Relaxed crystal structures

Y2O3 (P-3m1), relaxed in HSE06:
{"group": "P-3m1", "cell": {"a": 3.646, "c": 5.845}, "sites": [["Y", "2d", "1/3", "2/3", 0.2498], ["O", "1a", 0, 0, 0], ["O", "2d", "1/3", "2/3", 0.6466]]}

Y2O2(O2) (C2/m), relaxed in HSE06:
{"group": "C2/m", "cell": {"a": 6.5, "b": 3.649, "c": 6.765, "beta": 93.68}, "sites": [["Y", "4i", 0.6499, 0, 0.2862], ["O", "4i", 0.3283, 0, 0.3765], ["O", "4i", 0.971, 0, 0.1022]]}

NaY(O2)2 (Fddd), relaxed in HSE06:
{"group": "Fddd", "origin": 1, "cell": {"a": 8.226, "b": 7.666, "c": 9.496}, "sites": [["Y", "8a", 0, 0, 0], ["Na", "8b", 0, 0, 0.5], ["O", "32h", 0.0886, -0.0045, 0.2303]]}

Y2O2(C2O4) (C2/m), relaxed in r2SCAN:
{"group": "C2/m", "cell": {"a": 5.556, "b": 5.587, "c": 7.653, "beta": 97.26}, "sites": [["Y", "4i", 0.2278, 0, 0.3536], ["C", "4g", 0, 0.3626, 0], ["O", "4h", 0, 0.2486, 0.5], ["O", "8j", 0.0437, 0.2635, 0.8606]]}

Y2O2(C2O4) (C2/m), relaxed in r2SCAN:
{"group": "C2/m", "cell": {"a": 5.557, "b": 5.389, "c": 8.294, "beta": 104.65}, "sites": [["Y", "4i", 0.7025, 0, 0.3584], ["O", "4h", 0, 0.2538, 0.5], ["C", "4i", 0.9776, 0, 0.0885], ["O", "8j", 0.9575, 0.205, 0.1558]]}
